Relaxed point defects in CuBHg2S4 (I-42m)

Each is one defect in a periodic cell, named by the atoms that it adds and removes. Nearby atoms may have rearranged, and its site needn't be the most stable one. Unless it was free, the lattice is the bulk crystal's, which may come from another functional.

One S vacancy (B6Cu6Hg12S23, charge +2), loosely relaxed in r2SCAN+rVV10:
47
Lattice="2.6369 -7.9107 -5.5181 -2.6369 7.9107 -5.5181 10.5475 0 0" pbc="T T T"
S 3.765 -1.346 -10.039
S 6.844 1.449 -9.992
Hg 5.363 -2.502 -8.394
Hg 10.512 -2.691 -8.32
Hg 7.903 -0.087 -8.266
Hg 5.36 2.544 -8.312
Hg 2.764 -0.359 -8.057
Hg -0.376 2.792 -8.051
S 11.814 -6.411 -6.557
S 4.163 -4.082 -6.555
S 4.109 1.17 -6.591
S 6.414 4.071 -6.574
S 1.139 4.164 -6.574
S 4.057 6.359 -6.56
S 6.442 -6.376 -6.523
S 9.434 -4.134 -6.519
S 1.062 -1.229 -6.527
S 6.415 -1.182 -6.53
S 9.335 1.071 -6.522
B 5.638 -4.886 -5.84
Cu 2.59 2.626 -5.573
Cu 7.992 -7.859 -5.526
B 10.616 -5.3 -5.506
Cu 2.671 -2.58 -5.51
Cu 7.972 -2.599 -5.491
B 5.264 0.02 -5.515
B 10.541 -0.01 -5.472
Cu 7.922 2.644 -5.523
B 5.197 5.171 -5.523
B -0.021 5.323 -5.52
S 11.797 -4.113 -4.473
S 4.064 -1.081 -4.465
S 6.482 1.114 -4.465
S 1.154 1.178 -4.507
S 4.058 4.006 -4.474
S -1.138 4.146 -4.479
S 6.33 6.315 -4.462
S 6.495 -4.058 -4.445
S 9.373 -1.155 -4.421
Hg 5.164 -2.575 -2.81
Hg 2.611 0.132 -2.751
Hg 5.453 2.639 -2.786
Hg 0.05 2.669 -2.78
Hg 10.532 -2.596 -2.724
Hg 7.902 -0.044 -2.66
S 1.488 -1.392 -1.042
Cu 10.219 -0.332 -0.277

One S vacancy (B6Cu6Hg12S23, charge -2), loosely relaxed in r2SCAN+rVV10:
47
Lattice="2.6369 -7.9107 -5.5181 -2.6369 7.9107 -5.5181 10.5475 0 0" pbc="T T T"
Cu 10.312 -0.172 -10.904
S 3.666 -1.275 -9.971
Hg 2.088 1.138 -10.038
S 6.817 1.487 -9.962
S 8.922 -1.66 -9.871
Hg -0.145 1.284 -8.593
Hg 4.959 -2.504 -8.273
Hg 10.984 -2.33 -8.165
Hg 7.743 -0.109 -8.173
Hg 5.216 2.355 -8.127
S 3.968 0.916 -6.608
S 0.859 4.031 -6.615
S 6.395 4.113 -6.598
S 4.017 6.303 -6.636
S 4.366 -4.207 -6.483
S 9.594 -3.985 -6.537
S 6.396 -1.249 -6.463
S 1.264 -0.851 -6.449
S 9.295 1.189 -6.342
B 5.766 -5.225 -5.702
Cu 2.568 2.623 -5.586
B 10.637 -5.223 -5.474
B 5.224 0.005 -5.491
Cu 7.896 2.789 -5.466
B 5.176 5.22 -5.544
B 0.031 5.371 -5.506
Cu 8.069 -2.551 -5.419
B 10.506 0.041 -5.374
Cu 2.376 -2.382 -5.204
S 6.724 -4.097 -4.458
S 6.415 1.171 -4.477
S 3.963 4.107 -4.518
S 11.917 -4.26 -4.378
S -1.129 4.193 -4.381
S 4.186 -1.22 -4.344
S 9.463 -1.147 -4.275
S 1.168 1.225 -4.349
Hg 5.512 3.029 -2.894
Hg 5.127 -3.153 -2.76
Hg 10.738 -2.807 -2.74
Hg 7.735 -0.05 -2.729
Hg 2.745 0.063 -2.707
Hg 0.065 2.651 -2.601
S 4.208 1.563 -1.265
S 1.412 -1.357 -0.981
S 9.072 1.434 -1.014
Cu 5.378 -0.039 -0.039

One S vacancy (B6Cu6Hg12S23, charge -1, atomic moments summing to 0.7 μB), loosely relaxed in r2SCAN+rVV10:
47
Lattice="2.6369 -7.9107 -5.5181 -2.6369 7.9107 -5.5181 10.5475 0 0" pbc="T T T"
S 3.684 -1.325 -9.976
S 6.81 1.482 -9.958
Hg 2.157 0.92 -9.922
S 8.956 -1.649 -9.846
Hg -0.063 1.658 -8.686
Hg 5.056 -2.457 -8.239
Hg 10.951 -2.37 -8.166
Hg 7.862 -0.064 -8.161
Hg 5.214 2.334 -8.141
S 9.55 -4.019 -6.553
S 3.978 0.939 -6.58
S 0.894 4.028 -6.62
S 4.048 6.34 -6.587
S 11.727 -6.459 -6.522
S 6.42 -1.221 -6.471
S 1.291 -0.867 -6.516
S 6.374 4.075 -6.544
S 4.264 -4.189 -6.445
S 9.355 1.197 -6.432
B 5.673 -5.151 -5.695
Cu 2.578 2.624 -5.593
B 10.608 -5.237 -5.48
Cu 8.045 -2.584 -5.452
B 5.236 0.015 -5.48
B 5.178 5.215 -5.501
B 0.022 5.329 -5.51
B -0.007 0.019 -5.437
Cu 7.906 2.711 -5.443
Cu 7.661 7.728 -5.421
Cu 2.432 -2.407 -5.29
S 3.958 4.109 -4.472
S 11.853 -4.203 -4.396
S 6.648 -4.118 -4.439
S 6.449 1.141 -4.447
S 1.159 1.216 -4.391
S -1.139 4.168 -4.393
S 4.179 -1.201 -4.349
S 9.473 -1.162 -4.345
Hg 5.498 2.936 -2.876
Hg 5.146 -2.987 -2.71
Hg 10.632 -2.815 -2.701
Hg 7.842 -0.089 -2.717
Hg 2.666 0.018 -2.731
Hg 0.066 2.654 -2.646
S 4.055 1.557 -1.196
S 1.41 -1.397 -0.986
Cu 5.358 0 -0.022

One Cu vacancy (B6Cu5Hg12S24, charge -1), relaxed in r2SCAN+rVV10:
47
Lattice="2.6369 -7.9107 -5.5181 -2.6369 7.9107 -5.5181 10.5475 0 0" pbc="T T T"
Hg 10.516 -2.581 -8.372
Hg 2.556 0.047 -8.357
Hg 7.995 -0.045 -8.356
Hg 0.033 2.584 -8.374
Hg 5.28 -2.619 -8.271
Hg 5.273 2.613 -8.27
S 4.134 -4.085 -6.553
S 9.374 -4.045 -6.588
S 1.15 -1.153 -6.592
S 6.453 -1.122 -6.583
S 4.095 1.123 -6.58
S 9.398 1.154 -6.59
S 1.175 4.046 -6.59
S 6.413 4.086 -6.554
S 11.693 -6.399 -6.458
S -1.146 6.4 -6.458
B 0.038 5.218 -5.55
B 5.314 -5.226 -5.495
B 10.51 -5.217 -5.549
Cu 2.616 -2.624 -5.515
Cu 7.931 -2.571 -5.52
B 0.001 0 -5.518
B 5.273 -0.001 -5.526
Cu 2.616 2.573 -5.52
Cu 7.93 2.625 -5.516
B 5.229 5.226 -5.498
S 4.134 -6.413 -4.577
S 6.411 6.411 -4.58
S 9.369 -6.405 -4.479
S 6.48 -4.065 -4.472
S 11.665 -4.069 -4.454
S 4.093 -1.135 -4.462
S 6.458 1.131 -4.464
S -1.119 4.071 -4.456
S 4.07 4.063 -4.471
S 1.176 6.403 -4.478
S 9.395 -1.14 -4.433
S 1.154 1.14 -4.433
Hg 5.24 -2.63 -2.767
Hg 5.312 2.623 -2.767
Hg 10.595 -2.596 -2.673
Hg 2.57 -0.052 -2.674
Hg 7.981 0.046 -2.671
Hg -0.049 2.599 -2.674
S 6.725 -1.51 -1.053
S 3.815 1.51 -1.053
Cu 5.269 0.002 -0.009

One Hg vacancy (B6Cu6Hg11S24, charge -2), loosely relaxed in r2SCAN+rVV10:
47
Lattice="2.6369 -7.9107 -5.5181 -2.6369 7.9107 -5.5181 10.5475 0 0" pbc="T T T"
S 9.013 -1.439 -9.992
S 3.703 -1.412 -9.943
Hg 5.281 -2.486 -8.314
Hg 10.502 -2.547 -8.273
Hg 2.333 0.246 -8.298
Hg 5.271 2.641 -8.263
Hg 8.111 0.326 -8.236
S 4.181 -4.1 -6.631
S 9.377 -4.105 -6.578
S 6.497 -1.078 -6.619
S 4.095 1.142 -6.571
S 9.632 1.268 -6.593
S 0.919 4.009 -6.595
S 6.453 4.133 -6.569
S 1.202 -1.18 -6.528
S -1.198 6.455 -6.528
Cu 8 2.589 -5.555
Cu 2.551 2.68 -5.559
Cu 2.652 -7.819 -5.497
B 5.27 -5.299 -5.53
B 10.549 -5.248 -5.531
Cu 2.624 -2.73 -5.5
Cu 7.93 -2.571 -5.525
B 5.288 -0.003 -5.543
B 10.536 -0.005 -5.505
B 0.017 5.281 -5.506
B 5.259 5.278 -5.542
Cu 2.617 7.849 -5.525
S 9.357 -6.452 -4.503
S 6.462 -4.091 -4.504
S 4.17 -1.197 -4.475
S 6.467 1.144 -4.485
S 4.08 4.128 -4.486
S 3.992 -6.208 -4.446
S 11.832 -4.342 -4.45
S 9.479 -1.22 -4.424
S 1.188 1.132 -4.424
S -1.19 4.145 -4.425
Hg 10.853 -2.877 -2.778
Hg 2.683 -0.086 -2.754
Hg 7.903 -0.149 -2.795
Hg 5.272 2.637 -2.801
Hg 5.072 -2.958 -2.717
Hg -0.005 2.638 -2.749
S 6.688 -1.556 -1.101
S 3.806 1.467 -1.06
S 9.007 1.459 -1.11

One B vacancy (B5Cu6Hg12S24, charge -3), loosely relaxed in r2SCAN+rVV10:
47
Lattice="2.6369 -7.9107 -5.5181 -2.6369 7.9107 -5.5181 10.5475 0 0" pbc="T T T"
Cu 5.272 0 -10.985
S 3.772 -1.483 -9.995
S 9.101 -1.502 -9.979
S 1.446 1.501 -9.978
S 6.774 1.482 -9.997
Hg 5.234 -2.582 -8.262
Hg 10.784 -2.618 -8.268
Hg 2.484 -0.032 -8.252
Hg 8.064 0.03 -8.254
Hg -0.235 2.617 -8.269
Hg 5.314 2.58 -8.262
S 9.373 -4.099 -6.603
S 1.235 -1.223 -6.561
S 6.43 -1.156 -6.565
S 4.115 1.156 -6.565
S 9.312 1.224 -6.56
S 1.173 4.099 -6.604
S 6.454 -6.45 -6.515
S 4.157 -4.137 -6.544
S 6.39 4.137 -6.544
S 4.092 6.451 -6.515
Cu 7.856 2.641 -5.65
Cu 2.691 -2.641 -5.65
B 5.284 -5.296 -5.491
B 10.527 -5.238 -5.548
B 5.273 0 -5.522
B 0.02 5.238 -5.549
B 5.261 5.295 -5.491
Cu 7.847 -2.701 -5.424
Cu 2.697 2.701 -5.423
S 11.696 -4.07 -4.535
S 9.278 -1.261 -4.494
S 4.1 -1.14 -4.471
S 6.448 1.139 -4.472
S 1.264 1.264 -4.492
S -1.147 4.067 -4.536
S 6.404 -4.149 -4.407
S 4.141 4.149 -4.408
Hg 10.444 -2.546 -2.785
Hg 8.026 -0.121 -2.772
Hg 2.522 0.124 -2.772
Hg 0.104 2.547 -2.786
Hg 5.327 2.562 -2.75
Hg 5.221 -2.563 -2.75
S 1.507 -1.506 -1.079
S 9.04 1.507 -1.079
Cu 10.546 0 -0.016

One B vacancy (B5Cu6Hg12S24, charge -2, atomic moments summing to 0.8 μB), relaxed in r2SCAN+rVV10:
47
Lattice="2.6369 -7.9107 -5.5181 -2.6369 7.9107 -5.5181 10.5475 0 0" pbc="T T T"
Cu 5.273 0 -10.975
S 9.106 -1.494 -9.962
S 1.44 1.493 -9.962
Hg 5.236 -2.579 -8.264
Hg 10.78 -2.638 -8.262
Hg 2.483 -0.047 -8.25
Hg -0.231 2.636 -8.262
Hg 5.311 2.578 -8.263
Hg 8.066 0.046 -8.25
S 9.37 -4.102 -6.605
S 6.437 -1.156 -6.577
S 4.108 1.156 -6.577
S 1.175 4.102 -6.605
S 6.457 -6.451 -6.509
S 4.153 -4.145 -6.536
S 1.215 -1.22 -6.54
S 9.332 1.221 -6.54
S 6.394 4.145 -6.535
S 4.09 6.451 -6.509
B 10.529 -5.247 -5.564
Cu 2.687 -2.632 -5.631
Cu 7.861 2.632 -5.633
B 0.017 5.246 -5.564
B 5.282 -5.306 -5.479
B 5.273 0 -5.546
B 5.264 5.306 -5.48
Cu 7.849 -2.698 -5.427
Cu 2.696 2.698 -5.427
S 9.416 -6.424 -4.481
S 11.693 -4.075 -4.545
S 9.277 -1.256 -4.495
S 4.11 -1.133 -4.48
S 6.438 1.133 -4.482
S 1.267 1.258 -4.495
S -1.145 4.073 -4.546
S 1.131 6.423 -4.481
S 6.41 -4.153 -4.413
S 4.135 4.153 -4.413
Hg 5.235 -2.575 -2.755
Hg 10.441 -2.539 -2.79
Hg 8.021 -0.128 -2.769
Hg 2.526 0.13 -2.769
Hg 0.106 2.54 -2.791
Hg 5.313 2.575 -2.756
S 1.502 -1.502 -1.09
S 9.045 1.503 -1.09
Cu -0.001 0 -0.013

One interstitial S atom (B6Cu6Hg12S25, charge -2), loosely relaxed in r2SCAN+rVV10:
49
Lattice="2.6369 -7.9107 -5.5181 -2.6369 7.9107 -5.5181 10.5475 0 0" pbc="T T T"
S 1.361 1.397 -10
S 6.825 1.379 -9.745
Hg 2.58 -0.254 -8.497
Hg 5.284 -2.958 -8.432
Hg 5.149 2.574 -8.257
Hg 8.026 -0.209 -8.168
Hg 0.074 2.678 -8.206
Hg 10.282 -2.692 -7.793
S 4.05 -4.259 -6.65
S 6.3 -1.392 -6.676
S 3.948 0.948 -6.735
S 6.44 4.146 -6.709
S 1.345 4.241 -6.74
S 1.082 -1.062 -6.567
S 9.304 1.292 -6.523
S 11.63 -6.425 -6.403
S 9.12 -4.144 -5.902
B 5.061 -0.268 -5.672
Cu 2.691 2.629 -5.69
B 0.273 5.43 -5.685
Cu 2.545 -2.836 -5.592
Cu 8.101 -2.142 -5.582
Cu 8.16 3.124 -5.581
B 5.314 5.282 -5.595
Cu 8.125 -7.824 -5.53
B 5.165 -5.374 -5.504
B 0.006 0.198 -5.503
Cu 7.859 7.84 -5.523
B 10.509 -5.266 -5.283
S 6.016 0.915 -4.678
S 3.911 -1.375 -4.603
S 4.18 4.031 -4.648
S -0.889 4.552 -4.57
S 1.439 6.52 -4.594
S 6.299 -4.252 -4.478
S 1.148 1.389 -4.53
S 6.495 6.342 -4.497
S 11.724 -4.105 -4.33
S 9.441 -0.851 -4.344
S 7.451 3.068 -3.441
Hg 2.633 0.098 -2.978
Hg 5.456 -2.47 -2.926
Hg 7.646 0.34 -2.859
Hg 10.553 -2.472 -2.768
Hg -0.35 2.733 -2.819
Hg 5.154 2.693 -2.567
S 1.63 -1.345 -1.167
S 6.855 -1.424 -1.145
S 3.756 1.394 -1.038

One interstitial S atom (B6Cu6Hg12S25, charge -1, atomic moments summing to 0.8 μB), loosely relaxed in r2SCAN+rVV10:
49
Lattice="2.6369 -7.9107 -5.5181 -2.6369 7.9107 -5.5181 10.5475 0 0" pbc="T T T"
S 9.065 -1.476 -9.992
S 6.761 1.449 -9.804
Hg 5.202 -2.785 -8.446
Hg 2.526 -0.247 -8.442
Hg 0.098 2.667 -8.253
Hg 7.847 -0.066 -8.152
Hg 5.187 2.591 -8.175
Hg 10.197 -2.566 -8.035
S 3.935 0.977 -6.718
S 1.316 4.224 -6.716
S 4.093 -4.171 -6.631
S 6.303 -1.36 -6.65
S 1.071 -1.151 -6.569
S 9.351 1.233 -6.567
S 6.471 4.144 -6.619
S 11.704 -6.471 -6.34
S 9.25 -4.164 -6.162
B 5.055 -0.228 -5.661
Cu 2.626 2.585 -5.657
B 0.228 5.436 -5.701
Cu 8.075 -7.795 -5.561
Cu 2.529 -2.793 -5.567
B 5.305 5.286 -5.567
B 5.262 -5.277 -5.543
B 10.508 0.076 -5.523
Cu 8.234 3.027 -5.529
Cu -2.572 7.848 -5.507
Cu 7.823 -2.555 -5.382
B 10.545 -5.283 -5.329
S 6.085 0.902 -4.659
S 3.893 -1.311 -4.579
S 4.109 4.083 -4.631
S 1.36 6.579 -4.632
S 4.117 -6.432 -4.495
S 1.084 1.281 -4.514
S -0.853 4.532 -4.517
S 6.382 -4.164 -4.424
S 9.328 -1.033 -4.45
S 11.706 -4.112 -4.332
S 7.668 2.952 -3.394
Hg 5.359 -2.418 -2.877
Hg 2.645 0.155 -2.904
Hg 10.53 -2.484 -2.775
Hg 7.8 0.262 -2.825
Hg 5.17 2.684 -2.799
Hg -0.206 2.654 -2.741
S 1.594 -1.357 -1.181
S 6.839 -1.42 -1.117
S 3.826 1.498 -1.081

One interstitial Cu atom (B6Cu7Hg12S24, charge +1), relaxed in r2SCAN+rVV10:
49
Lattice="2.6369 -7.9107 -5.5181 -2.6369 7.9107 -5.5181 10.5475 0 0" pbc="T T T"
S 9.006 -1.337 -10.059
S 3.841 -1.516 -9.957
S 1.489 1.496 -9.926
Hg 10.349 -2.592 -8.349
Hg 2.673 -0.06 -8.278
Hg 7.802 0.051 -8.295
Hg 5.192 2.644 -8.298
Hg 5.305 -2.755 -8.223
Hg 0.04 2.647 -8.246
S 6.251 4.333 -6.665
S 4.063 -4.124 -6.558
S 9.368 -4.087 -6.557
S 1.148 -1.208 -6.634
S 6.424 -1.161 -6.588
S 9.442 1.075 -6.629
S 4.119 1.162 -6.558
S 1.16 4.162 -6.578
S 11.759 -6.314 -6.538
Cu 2.607 -2.634 -5.573
B 0.054 -0.035 -5.567
B 5.25 -0.039 -5.553
B 5.119 5.509 -5.61
Cu 2.658 -7.825 -5.503
Cu 7.827 -7.827 -5.505
B 5.223 -5.239 -5.49
B 10.539 -5.213 -5.503
Cu 7.896 -2.615 -5.533
Cu 2.65 2.698 -5.539
B 0.019 5.304 -5.519
Cu 8.254 2.408 -5.317
Cu 5.954 3.04 -4.823
S 9.354 -6.357 -4.478
S 6.406 -4.08 -4.489
S 11.744 -4.107 -4.467
S 4.087 -1.181 -4.519
S 9.47 -1.229 -4.504
S 1.179 1.171 -4.536
S -1.192 4.185 -4.468
S 4.115 4.239 -4.529
S 6.529 0.978 -4.422
Hg 5.289 -2.591 -2.763
Hg 2.545 -0.083 -2.845
Hg 0.019 2.684 -2.842
Hg 10.718 -2.729 -2.712
Hg 8.355 -0.123 -2.646
Hg 5.42 2.181 -2.432
S 6.649 -1.24 -1.121
S 1.478 -1.436 -1.01
S 3.621 1.411 -1.007

One interstitial Hg atom (B6Cu6Hg13S24, charge +2), loosely relaxed in r2SCAN+rVV10:
49
Lattice="2.6369 -7.9107 -5.5181 -2.6369 7.9107 -5.5181 10.5475 0 0" pbc="T T T"
Cu 10.48 0.041 -10.996
S 8.922 -1.374 -9.992
S 3.877 -1.314 -10.003
S 1.438 1.483 -9.975
Hg 5.142 -2.635 -8.274
Hg 10.222 -2.511 -8.264
Hg 2.515 -0.051 -8.27
Hg 7.473 -0.007 -8.321
Hg 4.968 2.586 -8.259
Hg 0.053 2.658 -8.25
S 6.178 4.449 -6.837
S 9.471 0.864 -6.73
S 6.394 -6.377 -6.562
S 4.084 -4.151 -6.587
S 1.19 -1.326 -6.583
S 9.354 -4.099 -6.54
S 6.358 -1.205 -6.489
S 4.022 1.102 -6.522
S 1.132 4.201 -6.535
Cu 2.599 -2.78 -5.556
B 10.601 -0.172 -5.566
Cu 7.897 -7.744 -5.514
B 5.224 -5.265 -5.508
B 10.494 -5.262 -5.509
Cu 7.875 -2.652 -5.468
B 5.117 -0.107 -5.471
Cu 2.589 2.646 -5.549
Hg 7.174 2.652 -5.517
B 0.067 5.441 -5.464
B 5.117 5.415 -5.547
Cu -0.839 2.571 -5.403
S 11.719 -4.188 -4.469
S 6.346 -4.07 -4.466
S 3.926 -1.257 -4.493
S 9.443 -1.267 -4.466
S 1.106 1.129 -4.527
S 4.026 4.17 -4.534
S 9.28 -6.301 -4.434
S 6.122 0.901 -4.167
S -1.007 4.397 -4.246
Hg 10.889 -2.606 -2.771
Hg 8.101 -0.124 -2.777
Hg 2.663 0.075 -2.751
Hg 5.246 -2.532 -2.75
Hg 5.075 2.901 -2.686
Hg -0.02 2.487 -2.648
S 1.465 -1.378 -0.975
S 6.631 -1.316 -1.047
S 8.975 1.455 -1.016

One interstitial Hg atom (B6Cu6Hg13S24, charge +1, atomic moments summing to 0.7 μB), loosely relaxed in r2SCAN+rVV10:
49
Lattice="2.6369 -7.9107 -5.5181 -2.6369 7.9107 -5.5181 10.5475 0 0" pbc="T T T"
Cu 10.476 0.047 -10.992
S 3.945 -1.137 -10.087
S 8.948 -1.43 -9.995
S 6.672 1.589 -9.921
Hg 10.376 -2.924 -8.564
Hg 5.048 -2.516 -8.288
Hg 2.454 -0.088 -8.296
Hg 7.653 -0.027 -8.276
Hg 0.01 2.716 -8.261
Hg 5.005 2.536 -8.245
S 6.135 4.332 -6.767
S 1.035 -1.341 -6.71
S 9.446 0.996 -6.656
S 6.377 -6.322 -6.616
S 4.039 -4.165 -6.633
S 1.163 4.246 -6.579
S 9.36 -4.058 -6.53
S 6.33 -1.179 -6.487
S 3.961 1.078 -6.549
S -1.187 6.494 -6.474
Cu 2.466 -2.797 -5.688
Cu 7.958 -7.64 -5.623
B 10.562 -0.176 -5.621
Cu 2.576 2.661 -5.578
B 5.105 5.445 -5.599
B 5.201 -5.235 -5.521
B 10.469 -5.236 -5.482
Cu 7.861 -2.636 -5.47
B 5.034 -0.141 -5.476
B 0.155 5.517 -5.462
Cu -0.664 2.594 -5.172
Hg 7.351 2.775 -5.035
S 3.838 -1.384 -4.586
S 1.168 1.07 -4.56
S 3.946 4.243 -4.563
S 4.05 -6.387 -4.464
S 6.366 -4.097 -4.477
S 11.668 -4.131 -4.457
S 9.417 -1.229 -4.471
S 5.845 0.864 -4.086
S -0.534 4.466 -4.037
Hg 7.969 0.054 -2.956
Hg 5.297 -2.52 -2.804
Hg 10.67 -2.665 -2.681
Hg 2.796 -0.099 -2.716
Hg 4.979 3.098 -2.675
Hg 0.185 2.056 -2.5
S 6.663 -1.277 -1.125
S 8.893 1.418 -0.99

One interstitial B atom (B7Cu6Hg12S24, charge +3), relaxed in r2SCAN+rVV10:
49
Lattice="2.6369 -7.9107 -5.5181 -2.6369 7.9107 -5.5181 10.5475 0 0" pbc="T T T"
S 3.827 -1.425 -10.017
S 6.851 1.405 -10.037
Hg 5.266 2.619 -8.649
Hg 2.306 -0.073 -8.39
Hg 10.557 -2.639 -8.286
Hg 7.923 -0.112 -8.281
Hg 0 2.639 -8.173
Hg 4.904 -2.461 -8.116
S 11.744 -6.353 -6.589
S 4.076 -4.194 -6.588
S 6.413 -1.146 -6.569
S 9.395 1.072 -6.594
S 1.153 4.203 -6.593
S 9.45 -4.036 -6.501
S 1.217 -1.197 -6.521
S 4.231 1.345 -6.522
S 6.31 3.928 -6.529
Cu 13.125 -7.851 -5.51
B 5.255 -5.281 -5.522
B 10.566 -5.266 -5.521
Cu 2.696 -2.694 -5.509
Cu 7.858 -2.639 -5.543
B 5.275 -0.008 -5.523
B 10.552 -0.022 -5.527
B 5.274 2.638 -5.515
Cu 8.166 2.632 -5.549
Cu 2.384 2.663 -5.52
B -0.004 5.298 -5.528
B 5.272 5.279 -5.522
S 4.046 -6.372 -4.471
S 11.775 -4.173 -4.473
S 6.338 -4.046 -4.52
S 9.36 -1.212 -4.499
S 4.103 -1.127 -4.494
S 1.138 1.112 -4.475
S 6.328 1.348 -4.523
S 4.229 3.925 -4.513
S -1.137 4.163 -4.476
S 6.448 6.398 -4.497
Hg 10.877 -2.569 -2.867
Hg -0.001 2.636 -2.852
Hg 5.268 -2.533 -2.763
Hg 2.624 -0.003 -2.771
Hg 8.282 -0.184 -2.595
Hg 5.29 2.605 -2.402
S 6.769 -1.492 -1.048
S 1.419 -1.439 -1.004
S 3.727 1.394 -0.982
Cu 5.327 0.004 -0.022

S in place of one Cu atom (B6Cu5Hg12S25, charge +1), loosely relaxed in r2SCAN+rVV10:
48
Lattice="2.6369 -7.9107 -5.5181 -2.6369 7.9107 -5.5181 10.5475 0 0" pbc="T T T"
S 6.84 1.466 -9.97
Hg 10.531 -2.784 -8.388
Hg 2.52 -0.232 -8.367
Hg 8.132 -0.146 -8.394
Hg 5.479 -2.467 -8.321
Hg 5.239 2.453 -8.329
Hg -0.468 2.854 -8.059
S 11.762 -6.065 -6.56
S 9.36 -4.102 -6.558
S 4.158 -3.965 -6.634
S 1.07 -1.222 -6.62
S 6.511 -1.094 -6.558
S 4.073 1.043 -6.639
S 1.226 3.99 -6.571
S 6.329 3.999 -6.606
S 9.315 1.076 -6.514
S 4.049 6.383 -6.53
S -1.055 6.331 -6.433
B 5.324 -5.133 -5.62
Cu 2.634 2.482 -5.583
Cu 7.931 -7.826 -5.515
S 2.613 -7.109 -5.453
Cu 2.58 -2.617 -5.545
Cu 7.933 -2.572 -5.515
B 5.275 -0.015 -5.539
B 10.544 -0.031 -5.524
Cu 7.851 2.633 -5.503
B 5.179 5.103 -5.506
B 0.09 5.151 -5.534
B 10.508 -5.142 -5.418
S 6.381 6.214 -4.576
S 6.506 -4.096 -4.507
S 4.138 -1.21 -4.505
S 1.266 0.975 -4.491
S -1.07 3.99 -4.472
S 4.005 3.979 -4.483
S 1.206 6.425 -4.503
S 4.082 -6.025 -4.426
S 11.614 -3.933 -4.382
S 9.404 -1.179 -4.435
S 6.426 1.141 -4.437
Hg 0.513 2.714 -2.949
Hg 5.256 -2.731 -2.785
Hg 2.694 -0.266 -2.683
Hg 7.805 -0.203 -2.746
Hg 5.249 2.573 -2.739
Hg 10.423 -2.432 -2.511
S 3.731 1.489 -1.061

S in place of one Hg atom (B6Cu6Hg11S25, charge +1, atomic moments summing to 0.8 μB), loosely relaxed in r2SCAN+rVV10:
48
Lattice="2.6369 -7.9107 -5.5181 -2.6369 7.9107 -5.5181 10.5475 0 0" pbc="T T T"
S 3.731 -1.463 -9.996
S 9.03 -1.4 -10.039
Hg 2.486 0.271 -8.388
Hg 5.235 -2.567 -8.31
Hg 7.792 0.127 -8.327
Hg 5.271 2.65 -8.274
Hg 10.44 -2.466 -8.231
S 0.007 2.628 -7.497
S 4.143 -4.107 -6.646
S 9.373 -4.11 -6.646
S 1.214 -1.085 -6.586
S 6.514 -1.148 -6.594
S 4.136 1.108 -6.6
S 6.424 4.163 -6.597
S -1.204 6.362 -6.586
S 9.458 1.27 -6.38
S 1.093 3.998 -6.374
B 5.259 -5.326 -5.617
B 10.565 -5.225 -5.618
Cu 2.625 -2.655 -5.582
Cu 7.963 -2.648 -5.552
B 5.302 -0.027 -5.552
B 5.252 5.297 -5.552
B 0.105 -0.011 -5.436
Cu 2.754 2.552 -5.413
Cu 7.81 2.717 -5.412
B -0.101 5.285 -5.434
S 9.361 -6.377 -4.556
S 4.021 -6.33 -4.601
S 6.454 -4.163 -4.552
S 11.809 -4.227 -4.603
S 4.154 -1.234 -4.52
S 9.465 -1.182 -4.479
S 6.443 1.106 -4.477
S 4.12 4.159 -4.475
S 1.252 1.111 -4.366
S -1.249 4.168 -4.363
Hg 10.726 -2.914 -2.865
Hg 5.356 -2.779 -2.795
Hg 7.955 -0.103 -2.79
Hg -0.006 2.634 -2.786
Hg 5.288 2.629 -2.83
Hg 2.746 -0.157 -2.714
S 6.67 -1.499 -1.074
S 3.817 1.477 -1.129
S 9.038 1.461 -1.129
Cu 0.013 0.02 -0.064
Cu 5.222 0.009 -0.034

S in place of one B atom (B5Cu6Hg12S25, charge +1), loosely relaxed in r2SCAN+rVV10:
48
Lattice="2.6369 -7.9107 -5.5181 -2.6369 7.9107 -5.5181 10.5475 0 0" pbc="T T T"
Cu 5.308 -0.007 -10.993
S 9.125 -1.414 -9.99
S 1.512 1.426 -9.976
Hg 10.658 -2.582 -8.37
Hg 7.625 -0.204 -8.402
Hg 5.033 -2.705 -8.286
Hg 0.087 2.614 -8.267
Hg 2.588 0.02 -8.241
Hg 5.286 2.598 -8.243
S 1.573 -1.562 -6.686
S 8.899 1.376 -6.705
S 9.447 -4.063 -6.58
S 6.364 -1.225 -6.56
S 4.149 1.161 -6.56
S 1.21 4.076 -6.595
S 6.384 4.232 -6.615
S 6.528 -6.468 -6.486
S 4.199 -4.259 -6.544
S 10.16 0.061 -5.731
Cu 7.822 -2.751 -5.559
B 0.017 5.221 -5.563
Cu 2.683 -7.906 -5.519
B 5.364 -5.327 -5.478
B 10.556 -5.246 -5.541
Cu 2.873 -2.828 -5.457
B 5.274 -0.002 -5.51
Cu 2.835 2.793 -5.482
Cu 7.705 2.799 -5.463
B 5.305 5.359 -5.507
S 9.391 -6.377 -4.485
S 11.753 -4.141 -4.469
S 9.139 -1.23 -4.49
S -1.123 4.041 -4.544
S 1.15 6.413 -4.529
S 6.446 -4.153 -4.398
S 4.139 -1.155 -4.441
S 6.364 1.211 -4.438
S 4.184 4.246 -4.408
S 1.549 1.438 -4.31
Hg 10.673 -2.734 -2.776
Hg 5.281 -2.606 -2.75
Hg -0.023 2.503 -2.775
Hg 2.661 -0.006 -2.685
Hg 7.738 0.126 -2.695
Hg 5.198 2.763 -2.673
S 1.494 -1.503 -1.065
S 6.738 -1.445 -1.01
S 9.08 1.481 -1.035
